Relaxed crystal structures

Cu2GaAlSe4 (I-4), relaxed in r2SCANh:
{"group": "I-4", "cell": {"a": 5.605, "c": 11.041}, "sites": [["Cu", "2a", 0, 0, 0], ["Cu", "2c", 0, 0.5, 0.25], ["Ga", "2b", 0, 0, 0.5], ["Al", "2d", 0, 0.5, 0.75], ["Se", "8g", 0.2518, 0.2486, 0.1258]]}

Cu2AlPSe4 (I-4), relaxed in r2SCAN+rVV10:
{"group": "I-4", "cell": {"a": 5.632, "c": 11.17}, "sites": [["Cu", "2a", 0, 0, 0], ["Cu", "2c", 0, 0.5, 0.25], ["P", "2b", 0, 0, 0.5], ["Al", "2d", 0, 0.5, 0.75], ["Se", "8g", 0.2383, 0.2383, 0.1296]]}

Cu2GaAlSe4 (P2221), relaxed in r2SCAN+rVV10:
{"group": "P222_1", "cell": {"a": 11.022, "b": 5.577, "c": 5.58}, "sites": [["Cu", "2a", 0.8742, 0, 0], ["Al", "2a", 0.3749, 0, 0], ["Ga", "2b", 0.1247, 0.5, 0], ["Cu", "2b", 0.6243, 0.5, 0], ["Se", "2c", 0, 0.2453, 0.25], ["Se", "2d", 0.5, 0.248, 0.25], ["Se", "4e", 0.2513, 0.7507, 0.2513]]}

Cu2GaAlSe4 (I-42m), relaxed in r2SCAN+rVV10:
{"group": "I-42m", "cell": {"a": 5.521, "c": 11.242}, "sites": [["Al", "2a", 0, 0, 0], ["Ga", "2b", 0, 0, 0.5], ["Cu", "4d", 0, 0.5, 0.25], ["Se", "8i", 0.2482, 0.2482, 0.1275]]}
